Relaxed structures from a DFT study of a neutral P atom on N's site in H-covered AlN(0001)-2×2 with N adatoms

They can include metastable forms, forms that only their symmetry keeps from distorting, and reference structures, such as a clean host or a free molecule. Many lattices were held, and may come from another functional. Learned potentials proposed many of the starting structures, and made any amorphous part.

A slab (60 Al, 3 B, 9 F, 15 H, 62 N and 1 P atoms), relaxed in r2SCAN+rVV10 with the first 45 atoms held:
150
Lattice="10.7519 0 0 -5.3759 9.3114 0 0 0 27.5" pbc="T T F"
F 0.502 0.077 6
F 2.504 1.078 6
F 7.746 1.948 6
F 5.878 3.181 6
F 7.88 4.182 6
F 2.37 5.052 6
F 0.502 6.285 6
F 2.504 7.286 6
F -3.006 8.156 6
B 1.792 0 6.457
B 7.168 3.104 6.457
B 1.792 6.208 6.457
H 7.168 0 6.987
H -0.896 1.552 6.987
H 4.48 1.552 6.987
H 1.792 3.104 6.987
H -0.896 4.656 6.987
H 4.48 4.656 6.987
H -3.584 6.208 6.987
H -0.896 7.76 6.987
H 4.48 7.76 6.987
N 1.792 0 7.997
N 7.168 0 7.997
N -0.896 1.552 7.997
N 4.48 1.552 7.997
N 1.792 3.104 7.997
N 7.168 3.104 7.997
N -0.896 4.656 7.997
N 4.48 4.656 7.997
N -3.584 6.208 7.997
N 1.792 6.208 7.997
N -0.896 7.76 7.997
N 4.48 7.76 7.997
Al 3.584 0 8.585
Al 8.96 0 8.585
Al 0.896 1.552 8.585
Al 6.272 1.552 8.585
Al -1.792 3.104 8.585
Al 3.584 3.104 8.585
Al 0.896 4.656 8.585
Al 6.272 4.656 8.585
Al -1.792 6.208 8.585
Al 3.584 6.208 8.585
Al -4.48 7.76 8.585
Al 0.896 7.76 8.585
N 0.873 1.528 10.443
N 3.62 3.103 10.429
N 0.872 4.68 10.435
N 3.585 0.01 10.487
N 6.277 1.547 10.477
N -1.774 3.104 10.486
N 6.275 4.66 10.485
N -1.795 6.217 10.47
N 3.584 6.196 10.488
N 6.261 7.748 10.477
N 0.886 7.771 10.485
N 3.582 9.303 10.47
Al 1.792 3.107 10.879
Al 7.169 0.003 11.104
Al 9.849 1.544 11.117
Al 4.491 1.554 11.111
Al 7.178 3.101 11.095
Al -0.898 4.665 11.111
Al 4.485 4.652 11.121
Al -3.586 6.212 11.105
Al 1.784 6.21 11.102
Al 4.475 7.749 11.109
Al -0.904 7.769 11.114
Al -3.59 9.301 11.099
N 7.177 0.007 12.992
N 4.562 1.524 12.997
N 9.783 1.498 13.01
N 7.195 3.098 12.999
N -0.964 4.714 12.997
N 4.551 4.682 13.014
N -3.581 6.218 12.991
N 1.778 6.283 13.004
N 4.467 7.741 12.997
N -0.916 7.779 13.009
N -3.594 9.223 13
P 1.807 3.128 13.062
Al 3.579 0.032 13.637
Al 6.32 1.54 13.632
Al -1.765 3.118 13.637
Al 6.329 4.667 13.597
Al -1.828 6.242 13.636
Al 3.577 6.2 13.64
Al 6.24 7.71 13.636
Al 0.879 7.813 13.597
Al 3.556 9.257 13.641
Al 0.762 1.318 13.693
Al 3.879 3.088 13.759
Al 0.735 4.905 13.754
N 3.594 0.033 15.539
N 0.864 1.498 15.528
N 6.263 1.552 15.532
N -1.77 3.13 15.54
N 6.287 4.659 15.461
N -1.789 6.2 15.535
N 3.592 6.224 15.546
N 6.24 7.75 15.538
N 0.892 7.774 15.461
N 3.59 9.279 15.541
N 3.668 3.082 15.62
N 0.834 4.718 15.617
Al 1.787 3.096 16.034
Al 9.847 1.546 16.128
Al 7.168 3.117 16.095
Al 4.52 4.677 16.139
Al 7.162 6.199 16.104
Al 1.789 6.253 16.14
Al -0.885 7.768 16.094
Al -3.586 9.301 16.129
Al 1.786 9.302 16.104
Al 4.505 1.536 16.304
Al -0.923 4.669 16.304
Al 4.478 7.757 16.271
N 1.78 3.084 17.898
N 7.152 3.137 17.941
N 7.155 6.185 17.946
N -0.86 7.763 17.94
N 1.776 9.29 17.946
N 1.781 0.028 17.966
N -0.868 1.558 17.966
N 4.533 4.678 17.977
N 1.783 6.265 17.978
N 4.488 1.547 18.402
N -0.905 4.661 18.401
N 4.483 7.767 18.412
Al 0.906 1.57 18.555
Al 6.29 4.662 18.591
Al 0.89 7.779 18.591
Al 8.865 0.167 18.72
Al 6.462 1.558 18.713
Al 8.861 2.946 18.721
Al 3.487 3.269 18.684
Al 1.086 4.655 18.684
Al 3.494 6.053 18.736
Al -1.883 6.376 18.712
Al -4.289 7.761 18.721
Al -1.88 9.147 18.721
N 8.053 1.558 19.904
N 2.678 4.639 19.887
N -2.678 7.754 19.904
H 0.927 1.607 20.188
H 6.337 4.658 20.22
H 0.863 7.818 20.22
H 8.043 1.56 20.918
H 2.662 4.61 20.9
H -2.67 7.746 20.918
